Relaxed structures from a DFT study of a Si dangling bond (backed by two Si and one O) near the interface of SiO2 on Si(001)

They can include metastable forms and reference structures, such as a clean host or a free molecule. Learned potentials proposed many of the starting structures, and made any amorphous part.

A reaction's end (H7O87Si166, net moment 1 μB), relaxed in r2SCAN:
260
Lattice="12.1738 0 0 0 12.1738 0 -0.3008 0.1299 29.8115" pbc="T T T"
O 0.985 8.324 -0.002
O 5.99 6.069 0.097
Si 9.38 11.249 0.104
O 3.824 1.389 0.203
Si 2.48 8.943 0.405
Si 2.275 0.924 0.539
O 10.439 10.088 0.468
Si 4.502 5.552 0.635
Si 11.745 7.674 0.626
Si 7.136 10.566 0.62
Si 5.304 1.921 0.688
Si 11.928 3.907 0.725
Si 7.479 6.615 0.664
Si 9.579 3.283 0.885
O 9.902 0.303 1.006
Si 2.342 10.98 1.675
Si 3.538 7.338 1.823
Si 6.133 0.08 1.913
Si 1.135 2.436 1.947
Si 7.223 8.588 1.923
Si 10.927 9.431 1.914
Si 8.434 4.965 2.027
Si 12.122 5.866 1.976
Si 4.841 3.734 2.064
Si 9.682 1.394 2.21
Si 4.194 11.56 3.137
Si 5.347 8.01 3.233
Si 0.534 10.417 3.155
Si 2.939 3.141 3.31
Si 1.783 6.639 3.255
Si 9.059 9.094 3.321
Si 7.824 0.689 3.424
Si 11.6 1.784 3.444
Si 6.664 4.283 3.402
Si 10.268 5.554 3.379
Si 1.144 8.55 4.534
Si 3.566 1.22 4.554
Si 6.013 6.179 4.632
Si 4.774 9.805 4.62
Si 10.896 3.68 4.688
Si 2.385 4.917 4.717
Si 9.672 7.344 4.75
Si 8.462 10.962 4.66
Si -0.029 12.109 4.715
Si 7.226 2.481 4.78
Si 1.8 0.609 6.009
Si 5.353 1.834 6.012
Si 0.541 4.308 6.041
Si 4.223 5.529 6.03
Si 7.82 6.737 6.048
Si 11.542 7.973 6.01
Si 2.951 9.157 5.961
Si 6.617 10.37 6.002
Si 10.281 11.557 6.039
Si 9.085 3.072 6.072
Si 9.691 1.228 7.391
Si 1.163 2.455 7.359
Si 4.796 3.676 7.372
Si 8.446 4.905 7.401
Si -0.053 6.14 7.383
Si 3.589 7.356 7.367
Si 7.227 8.56 7.399
Si 10.899 9.756 7.41
Si 2.38 10.966 7.37
Si 6.008 12.195 7.37
Si 7.844 0.638 8.727
Si 11.517 1.857 8.737
Si 2.976 3.08 8.729
Si 6.619 4.271 8.748
Si 10.286 5.526 8.734
Si 1.776 6.733 8.737
Si 0.554 10.393 8.747
Si 4.194 11.572 8.737
Si 5.41 7.939 8.755
Si 9.063 9.145 8.764
Si -0.046 0.051 10.107
Si 3.585 1.247 10.079
Si 7.253 2.459 10.106
Si 10.91 3.697 10.089
Si 2.388 4.904 10.097
Si 6.005 6.093 10.12
Si 9.658 7.305 10.127
Si 1.151 8.555 10.088
Si 4.81 9.765 10.105
Si 8.458 10.997 10.094
Si 5.41 1.847 11.437
Si 0.576 4.288 11.45
Si 11.505 7.924 11.446
Si 2.979 9.146 11.441
Si 10.288 11.624 11.444
Si 1.776 0.662 11.475
Si 9.083 3.101 11.459
Si 4.184 5.5 11.504
Si 7.834 6.673 11.496
Si 6.631 10.394 11.453
Si 9.71 1.293 12.808
Si 4.814 3.643 12.831
Si -0.018 6.103 12.806
Si 3.551 7.348 12.847
Si 7.211 8.543 12.775
Si 10.869 9.766 12.754
Si 2.381 10.974 12.777
Si 6.024 12.226 12.816
Si 1.192 2.494 12.858
Si 8.462 4.861 12.913
Si 7.861 0.73 14.142
Si 9.025 9.186 14.095
Si 0.545 10.319 14.079
Si 11.527 1.899 14.198
Si 10.373 5.505 14.188
Si 1.754 6.7 14.248
Si 5.395 7.977 14.157
Si 4.192 11.584 14.167
Si 3.044 3.031 14.258
Si 6.582 4.225 14.265
Si 9.742 7.405 15.432
Si 8.401 11.04 15.41
Si -0.055 12.147 15.393
Si 5.993 6.165 15.489
Si 3.568 1.152 15.605
Si 10.957 3.7 15.63
Si 2.52 4.897 15.6
Si 1.078 8.548 15.563
Si 4.804 9.774 15.554
Si 7.183 2.386 15.703
Si 7.969 6.573 16.646
Si 10.313 11.448 16.688
Si 1.805 0.104 16.814
Si 2.863 9.351 16.824
Si 6.5 10.853 16.781
Si 8.921 3.528 16.861
Si 0.7 4.323 16.927
Si 11.271 8.47 16.884
Si 4.325 5.569 17.017
O 8.323 5.04 17.074
O 10.759 9.975 17.238
Si 5.984 0.984 17.321
O 2.369 10.828 17.321
O 0.41 5.78 17.6
H 4.817 4.341 17.713
O 10.114 0.348 17.901
O 7.883 7.528 17.965
O 1.26 0.752 18.199
H 7.228 0.994 18.217
O 1.048 3.348 18.191
O 3.101 8.426 18.171
O 6.982 10.073 18.157
H 9.242 0.502 18.283
O 9.208 3.108 18.422
O 11.355 7.848 18.393
Si 4.165 7.291 18.664
Si 11.71 6.343 18.835
Si 7.076 8.609 18.84
Si 1.577 2.083 19.042
O 10.367 5.468 18.966
O 5.565 8.052 18.984
O 3.191 2.172 19.22
Si 4.598 1.33 19.259
Si 9.665 4.151 19.583
O 4.306 12.004 19.846
O 3.72 6.709 20.14
O 0.406 6.319 20.177
O 7.868 8.768 20.236
O 5.546 2.148 20.299
O 0.783 1.97 20.448
O 8.404 4.643 20.439
O 10.762 3.416 20.477
H 2.104 11.016 20.647
O 6.066 5.7 20.803
O 10.574 0.877 21.143
O 7.979 1.458 21.08
H 2.411 7.95 21.089
O 8.709 11.139 21.11
Si 3.447 11.376 21.095
Si 11.529 2.196 21.174
Si 4.703 6.34 21.399
Si 7.279 4.927 21.537
Si 8.13 9.69 21.541
Si 9.098 0.432 21.65
Si 6.547 2.032 21.561
Si 0.534 6.937 21.662
O 4.188 10.068 21.692
O 1.718 8.029 21.754
O 11.319 7.655 22.054
O 6.762 3.521 22.159
O 5.068 7.681 22.213
O 3.37 0.332 22.255
O 3.995 5.226 22.327
O 6.717 9.815 22.305
O 9.205 9.059 22.55
O 0.776 5.673 22.644
Si 5.236 9.243 22.592
O 5.889 1.077 22.703
O 11.774 2.657 22.706
O 7.785 5.865 22.759
O 3.9 2.673 23.195
O 9.969 4.582 23.189
Si 10.404 8.244 23.233
O 9.02 0.508 23.266
Si 4.355 1.128 23.25
Si 3.872 4.224 23.593
Si 10.993 3.513 23.838
Si 8.96 5.661 23.856
O 9.751 7.043 24.113
Si 1.07 5.302 24.18
O 11.312 9.148 24.231
O 4.992 9.425 24.192
O 2.45 4.496 24.298
O 11.304 0.244 24.456
Si 9.847 0.929 24.581
O 4.264 0.449 24.724
O 10.081 2.521 24.726
O -0.101 4.318 24.733
O 5.043 4.51 24.682
O 1.134 6.662 25.035
O 1.705 12.001 24.974
O 4.81 7.05 25.134
O 8.386 5.114 25.255
Si 5.444 8.502 25.45
O 7.071 8.486 25.599
Si 0.224 12.167 25.607
Si 11.191 9.384 25.839
Si 3.09 12.276 25.783
O 9.07 0.444 25.889
Si 4.948 5.617 25.86
O 9.595 9.429 26.088
O -0.242 10.761 26.304
Si 1.123 7.376 26.482
O 2.273 8.517 26.498
O 0.313 1.329 26.565
O 11.874 8.144 26.647
Si 8.081 9.262 26.612
O 2.911 1.397 26.749
Si 7.755 5.072 26.734
O 3.307 11.003 26.749
O 3.676 5.255 26.768
O 6.283 5.738 26.752
O 7.461 10.748 26.808
O 4.83 8.977 26.876
O 7.471 3.547 27.174
Si 8.284 12.091 27.175
Si 3.333 9.472 27.257
Si 1.554 1.934 27.462
O 1.748 3.555 27.617
O 1.387 6.212 27.597
O 8.742 5.873 27.746
O 7.275 1.03 27.752
Si 2.479 5.009 27.814
O 8.183 8.47 28.016
O 9.334 11.727 28.35
Si 7.294 2.513 28.394
Si 8.751 7.148 28.781
O 3.038 9.365 28.846
O 1.266 1.216 28.889
H -0.146 4.277 29.128
O 5.901 2.614 29.231
H 6.049 10.48 29.188
O 8.571 2.791 29.34
O 3.167 5.155 29.277
O 10.281 7.417 29.315

A reaction's end (H7O87Si166, net moment 1 μB), relaxed in HSE06:
260
Lattice="12.1738 0 0 0 12.1738 0 -0.3008 0.1299 29.8115" pbc="T T T"
O 0.981 8.327 0.033
O 5.994 6.08 0.129
Si 9.38 11.255 0.142
O 3.835 1.375 0.249
Si 2.475 8.95 0.423
O 10.444 10.109 0.518
Si 2.284 0.921 0.571
Si 4.505 5.559 0.649
Si 5.314 1.916 0.717
Si 7.48 6.624 0.695
Si 11.74 7.681 0.655
Si 7.14 10.566 0.66
Si 11.924 3.907 0.767
Si 9.578 3.293 0.927
O 9.881 0.325 1.026
Si 2.341 10.978 1.704
Si 3.535 7.34 1.838
Si 6.132 0.077 1.948
Si 1.133 2.431 1.975
Si 12.117 5.871 2.004
Si 7.222 8.59 1.958
Si 10.928 9.432 1.95
Si 4.838 3.738 2.076
Si 8.431 4.974 2.06
Si 9.674 1.4 2.242
Si 0.536 10.412 3.186
Si 4.192 11.556 3.163
Si 2.939 3.141 3.328
Si 1.783 6.639 3.273
Si 5.34 8.008 3.256
Si 6.657 4.283 3.422
Si 10.266 5.556 3.405
Si 9.057 9.089 3.352
Si 7.82 0.686 3.455
Si 11.599 1.777 3.465
Si 3.561 1.217 4.57
Si 1.143 8.544 4.557
Si 4.767 9.801 4.643
Si 10.891 3.675 4.702
Si 2.38 4.915 4.732
Si 6.005 6.177 4.651
Si 8.457 10.957 4.684
Si -0.035 12.104 4.737
Si 7.217 2.481 4.8
Si 9.668 7.341 4.777
Si 1.795 0.606 6.024
Si 5.343 1.829 6.026
Si 4.216 5.526 6.046
Si 11.539 7.968 6.029
Si 2.945 9.151 5.982
Si 6.609 10.363 6.021
Si 9.078 3.069 6.084
Si 0.535 4.301 6.051
Si 7.814 6.731 6.066
Si 10.274 11.551 6.058
Si 9.68 1.225 7.4
Si 1.154 2.45 7.369
Si 4.786 3.67 7.382
Si 8.44 4.898 7.415
Si -0.06 6.129 7.393
Si 3.58 7.348 7.382
Si 7.218 8.553 7.412
Si 10.891 9.75 7.425
Si 2.369 10.961 7.384
Si 5.997 12.19 7.381
Si 7.833 0.632 8.733
Si 11.505 1.853 8.741
Si 2.966 3.071 8.737
Si 10.281 5.516 8.745
Si 1.764 6.72 8.745
Si 4.183 11.567 8.746
Si 6.61 4.262 8.753
Si 5.403 7.93 8.765
Si 9.054 9.137 8.773
Si 0.542 10.389 8.758
Si -0.066 0.049 10.112
Si 3.57 1.239 10.086
Si 7.24 2.451 10.109
Si 10.905 3.687 10.099
Si 2.38 4.891 10.104
Si 5.995 6.081 10.123
Si 9.646 7.295 10.13
Si 1.132 8.541 10.086
Si 4.799 9.757 10.106
Si 8.444 10.991 10.096
Si 5.399 1.837 11.438
Si 11.486 7.919 11.449
Si 2.962 9.126 11.425
Si 10.268 11.621 11.447
Si 1.754 0.655 11.473
Si 9.071 3.094 11.457
Si 0.574 4.269 11.461
Si 4.177 5.484 11.508
Si 7.822 6.662 11.495
Si 6.618 10.389 11.453
Si 2.35 10.949 12.744
Si 9.687 1.29 12.811
Si 4.808 3.628 12.837
Si -0.03 6.092 12.798
Si 3.538 7.335 12.835
Si 7.192 8.533 12.764
Si 10.84 9.761 12.754
Si 6.004 12.216 12.818
Si 1.19 2.478 12.88
Si 8.449 4.85 12.909
Si 7.837 0.742 14.147
Si 5.378 7.968 14.141
Si 8.991 9.19 14.089
Si 0.521 10.308 14.059
Si 4.146 11.549 14.114
Si 11.503 1.893 14.198
Si 10.361 5.496 14.173
Si 1.743 6.686 14.232
Si 3.051 3.003 14.273
Si 6.579 4.21 14.266
Si 9.721 7.396 15.404
Si 8.368 11.05 15.407
Si -0.072 12.138 15.383
Si 5.979 6.154 15.468
Si 1.062 8.535 15.537
Si 4.781 9.772 15.519
Si 3.597 1.097 15.61
Si 10.932 3.698 15.629
Si 2.507 4.885 15.586
Si 7.143 2.377 15.734
Si 7.946 6.59 16.624
Si 6.437 10.927 16.742
Si 10.295 11.429 16.654
Si 1.79 0.091 16.783
Si 2.845 9.345 16.792
Si 8.882 3.554 16.856
Si 0.694 4.306 16.921
Si 11.257 8.446 16.852
Si 5.536 1.025 16.983
Si 4.312 5.562 16.995
O 8.302 5.066 17.102
O 10.744 9.947 17.203
O 2.34 10.811 17.296
O 0.399 5.752 17.607
H 4.799 4.338 17.696
O 7.85 7.617 17.89
O 3.091 8.413 18.132
O 6.863 10.138 18.136
O 1.282 0.749 18.183
O 1.075 3.33 18.173
O 8.036 0.502 18.41
O 9.186 3.108 18.419
O 11.338 7.827 18.362
Si 4.153 7.287 18.635
H 8.452 1.314 18.723
Si 11.698 6.335 18.826
Si 7.028 8.667 18.786
Si 1.601 2.071 19.033
O 10.359 5.458 18.978
O 5.549 8.049 18.959
H 8.088 12.039 19.127
Si 4.624 1.319 19.201
O 3.209 2.16 19.25
Si 9.654 4.15 19.588
O 4.341 12.007 19.828
O 3.718 6.712 20.116
O 5.652 2.099 20.19
O 0.384 6.327 20.172
O 7.843 8.845 20.17
O 0.777 1.959 20.427
O 10.742 3.378 20.457
O 8.399 4.634 20.452
H 2.14 11.008 20.612
O 6.078 5.745 20.794
H 2.403 7.944 21.047
O 8.655 11.188 21.102
Si 3.471 11.391 21.073
O 10.586 0.861 21.169
O 8.027 1.516 21.171
Si 11.536 2.188 21.169
Si 4.698 6.356 21.377
Si 6.543 2.04 21.534
Si 7.259 4.934 21.531
Si 8.115 9.707 21.508
Si 0.532 6.959 21.645
Si 9.112 0.443 21.705
O 1.709 8.057 21.701
O 4.215 10.105 21.709
O 6.688 3.538 22.116
O 11.326 7.673 22.054
O 3.356 0.351 22.226
O 5.032 7.693 22.206
O 4.005 5.227 22.295
O 6.727 9.782 22.31
O 9.228 9.086 22.475
O 0.791 5.706 22.632
Si 5.235 9.245 22.601
O 5.861 1.089 22.66
O 11.777 2.676 22.69
O 7.767 5.831 22.776
Si 4.335 1.141 23.229
O 3.892 2.686 23.183
O 9.977 4.6 23.199
Si 10.39 8.264 23.21
O 9.047 0.463 23.314
Si 3.878 4.238 23.569
Si 11.004 3.526 23.828
Si 8.954 5.665 23.861
O 9.709 7.071 24.074
Si 1.082 5.32 24.163
O 11.277 9.162 24.227
O 5.006 9.418 24.2
O 2.461 4.519 24.272
O 11.33 0.265 24.484
Si 9.872 0.934 24.615
O 4.252 0.464 24.704
O 10.092 2.529 24.709
O -0.082 4.329 24.71
O 5.045 4.528 24.657
O 1.15 6.671 25.027
O 1.714 11.999 24.99
O 4.816 7.056 25.16
O 8.416 5.127 25.276
Si 5.446 8.509 25.471
O 7.069 8.505 25.634
Si 0.241 12.162 25.633
Si 11.187 9.378 25.839
Si 3.101 12.282 25.786
O 9.108 0.469 25.934
Si 4.954 5.611 25.856
O 9.6 9.417 26.115
O -0.239 10.751 26.302
Si 1.136 7.376 26.476
O 2.273 8.524 26.511
O 0.335 1.311 26.602
O 11.883 8.136 26.628
Si 8.086 9.273 26.641
Si 7.768 5.077 26.75
O 6.291 5.722 26.739
O 3.32 11.008 26.747
O 2.926 1.395 26.759
O 3.692 5.223 26.763
O 7.486 10.767 26.823
O 4.823 8.985 26.89
O 7.489 3.558 27.204
Si 8.308 12.105 27.208
Si 3.329 9.482 27.27
Si 1.577 1.927 27.488
O 1.765 3.548 27.639
O 1.408 6.204 27.579
O 7.303 1.047 27.775
Si 2.497 5.004 27.816
O 8.733 5.894 27.766
O 8.181 8.484 28.045
Si 7.308 2.524 28.425
O 9.339 11.724 28.389
Si 8.748 7.161 28.807
O 1.295 1.215 28.914
O 3.02 9.384 28.856
H -0.155 4.268 29.168
H 6.056 10.481 29.226
O 5.913 2.599 29.259
O 3.184 5.175 29.273
O 10.274 7.428 29.345
O 8.572 2.819 29.376

A reaction's end (H7O87Si166, net moment 1 μB), relaxed in HSE06:
260
Lattice="12.1738 0 0 0 12.1738 0 -0.3008 0.1299 29.8115" pbc="T T T"
O 0.981 8.326 0.031
O 5.994 6.08 0.126
Si 9.386 11.261 0.127
O 3.83 1.377 0.243
Si 2.475 8.947 0.421
O 10.448 10.112 0.504
Si 2.279 0.923 0.568
Si 4.504 5.559 0.645
Si 7.144 10.57 0.648
Si 5.31 1.915 0.711
Si 7.48 6.623 0.689
Si 11.739 7.681 0.65
Si 11.924 3.91 0.762
Si 9.578 3.294 0.92
O 9.887 0.326 1.018
Si 2.343 10.98 1.698
Si 3.536 7.341 1.836
Si 6.134 0.078 1.939
Si 7.224 8.594 1.947
Si 10.928 9.437 1.939
Si 1.135 2.436 1.972
Si 12.118 5.873 2
Si 4.841 3.738 2.072
Si 8.433 4.976 2.055
Si 9.678 1.401 2.234
Si 5.343 8.013 3.247
Si 0.537 10.416 3.177
Si 4.194 11.559 3.155
Si 2.942 3.145 3.323
Si 1.784 6.642 3.269
Si 9.059 9.095 3.341
Si 7.823 0.69 3.446
Si 6.66 4.286 3.416
Si 10.267 5.56 3.4
Si 11.6 1.782 3.461
Si 1.147 8.55 4.548
Si 3.566 1.222 4.562
Si 6.01 6.182 4.641
Si 4.773 9.806 4.634
Si 10.895 3.681 4.697
Si 2.385 4.92 4.728
Si 8.462 10.963 4.675
Si -0.03 12.109 4.73
Si 7.223 2.485 4.793
Si 9.672 7.348 4.768
Si 1.801 0.612 6.015
Si 5.35 1.835 6.019
Si 0.54 4.309 6.046
Si 4.223 5.532 6.038
Si 11.544 7.976 6.02
Si 2.951 9.158 5.972
Si 6.615 10.37 6.012
Si 10.28 11.558 6.05
Si 9.084 3.075 6.078
Si 7.817 6.739 6.055
Si 9.689 1.231 7.394
Si 1.162 2.457 7.36
Si 4.795 3.678 7.374
Si 8.444 4.907 7.404
Si -0.053 6.141 7.386
Si 3.589 7.357 7.372
Si 7.225 8.562 7.404
Si 10.899 9.758 7.417
Si 2.379 10.968 7.374
Si 6.006 12.197 7.373
Si 7.842 0.64 8.725
Si 11.515 1.861 8.734
Si 2.974 3.082 8.727
Si 6.618 4.272 8.745
Si 10.285 5.527 8.732
Si 1.774 6.734 8.736
Si 0.553 10.397 8.747
Si 4.192 11.575 8.736
Si 5.409 7.94 8.756
Si 9.062 9.145 8.764
Si -0.049 0.056 10.102
Si 3.582 1.249 10.074
Si 7.251 2.461 10.1
Si 10.907 3.699 10.084
Si 2.387 4.904 10.091
Si 6.004 6.093 10.114
Si 9.656 7.305 10.122
Si 1.149 8.556 10.082
Si 4.808 9.767 10.1
Si 8.457 10.999 10.087
Si 5.408 1.849 11.427
Si 9.081 3.102 11.449
Si 0.574 4.289 11.439
Si 11.502 7.925 11.435
Si 2.976 9.148 11.43
Si 6.63 10.397 11.441
Si 10.286 11.628 11.434
Si 1.772 0.665 11.466
Si 4.183 5.5 11.494
Si 7.832 6.67 11.487
Si 10.868 9.768 12.737
Si 6.025 0.055 12.801
Si 9.707 1.295 12.797
Si 1.188 2.496 12.846
Si 4.811 3.644 12.819
Si -0.021 6.103 12.79
Si 3.548 7.349 12.831
Si 7.209 8.544 12.755
Si 2.377 10.976 12.761
Si 8.458 4.858 12.902
Si 7.858 0.733 14.128
Si 5.394 7.978 14.133
Si 9.022 9.188 14.069
Si 0.543 10.318 14.06
Si 4.191 11.585 14.139
Si 11.524 1.899 14.183
Si 3.038 3.038 14.24
Si 10.371 5.501 14.168
Si 1.752 6.7 14.226
Si 6.576 4.223 14.251
Si 9.738 7.405 15.399
Si 8.399 11.039 15.386
Si -0.057 12.145 15.373
Si 5.99 6.167 15.464
Si 1.079 8.546 15.538
Si 4.801 9.779 15.52
Si 3.556 1.149 15.574
Si 10.952 3.7 15.613
Si 2.512 4.903 15.583
Si 7.171 2.384 15.69
Si 7.967 6.58 16.614
Si 6.495 10.853 16.747
Si 10.313 11.434 16.66
Si 1.803 0.094 16.791
Si 8.911 3.534 16.839
Si 11.27 8.459 16.849
Si 2.868 9.348 16.795
Si 0.697 4.316 16.911
O 8.32 5.047 17.032
Si 4.324 5.567 16.989
O 10.76 9.961 17.198
Si 5.992 0.973 17.316
O 2.374 10.822 17.287
O 0.404 5.758 17.603
H 4.813 4.335 17.675
O 10.108 0.325 17.876
O 7.886 7.538 17.928
O 3.119 8.418 18.133
O 6.967 10.068 18.12
O 1.269 0.738 18.179
H 7.234 0.994 18.203
O 1.061 3.323 18.152
H 9.245 0.43 18.282
O 9.185 3.124 18.401
O 11.349 7.835 18.355
Si 4.175 7.285 18.639
Si 11.695 6.339 18.821
Si 7.078 8.611 18.808
Si 1.578 2.069 19.02
O 10.353 5.468 18.958
O 5.576 8.038 18.957
O 3.19 2.157 19.207
Si 4.589 1.306 19.253
Si 9.653 4.15 19.568
O 4.28 11.991 19.852
O 3.734 6.707 20.115
O 0.376 6.328 20.17
O 7.87 8.787 20.201
O 5.549 2.11 20.288
O 0.771 1.961 20.418
O 10.752 3.398 20.442
O 8.408 4.639 20.443
H 2.091 11.006 20.683
O 6.079 5.712 20.804
H 2.403 7.94 21.049
O 10.567 0.873 21.143
O 7.972 1.44 21.104
O 8.709 11.134 21.124
Si 3.437 11.373 21.116
Si 11.522 2.19 21.15
Si 4.706 6.339 21.382
Si 7.278 4.918 21.535
Si 8.124 9.681 21.524
Si 6.537 2.017 21.56
Si 0.525 6.96 21.642
Si 9.099 0.424 21.666
O 1.702 8.059 21.694
O 4.187 10.075 21.717
O 6.745 3.512 22.134
O 11.32 7.674 22.055
O 5.044 7.676 22.209
O 3.366 0.334 22.268
O 4.001 5.214 22.296
O 6.712 9.79 22.284
O 9.191 9.039 22.529
O 0.791 5.709 22.63
Si 5.233 9.233 22.595
O 5.876 1.083 22.714
O 11.77 2.663 22.677
O 7.778 5.831 22.775
O 3.892 2.676 23.203
O 9.97 4.578 23.193
Si 10.389 8.243 23.228
O 9.038 0.501 23.281
Si 4.345 1.134 23.262
Si 3.875 4.232 23.575
Si 11.005 3.511 23.821
Si 8.96 5.648 23.863
O 9.74 7.037 24.098
Si 1.078 5.319 24.159
O 11.28 9.15 24.235
O 5.012 9.41 24.196
O 2.459 4.521 24.275
O 11.315 0.248 24.48
Si 9.86 0.932 24.594
O 4.254 0.461 24.737
O 10.103 2.521 24.718
O -0.083 4.321 24.7
O 5.044 4.528 24.659
O 1.139 6.666 25.03
O 1.706 12.001 24.996
O 4.809 7.054 25.167
O 8.409 5.111 25.274
Si 5.445 8.505 25.471
O 7.067 8.497 25.636
Si 0.228 12.16 25.631
Si 11.186 9.374 25.844
Si 3.089 12.28 25.801
O 9.084 0.458 25.906
Si 4.951 5.608 25.859
O 9.598 9.413 26.117
O -0.244 10.749 26.307
Si 1.132 7.372 26.478
O 2.273 8.517 26.511
O 0.32 1.31 26.601
O 11.882 8.136 26.639
Si 8.084 9.268 26.641
Si 7.764 5.072 26.747
O 6.289 5.72 26.742
O 2.912 1.394 26.772
O 3.69 5.215 26.767
O 7.482 10.76 26.827
O 3.302 11.006 26.762
O 4.822 8.99 26.887
O 7.484 3.554 27.203
Si 8.303 12.102 27.194
Si 3.325 9.477 27.27
Si 1.559 1.928 27.489
O 1.753 3.548 27.642
O 1.405 6.202 27.582
O 7.301 1.042 27.772
Si 2.492 5.001 27.817
O 8.732 5.888 27.762
O 8.179 8.48 28.046
Si 7.305 2.519 28.421
O 9.343 11.731 28.374
Si 8.748 7.156 28.802
O 1.277 1.219 28.918
O 3.024 9.371 28.858
H -0.154 4.273 29.163
H 6.056 10.485 29.218
O 5.909 2.596 29.254
O 3.18 5.172 29.275
O 10.274 7.423 29.343
O 8.569 2.816 29.374
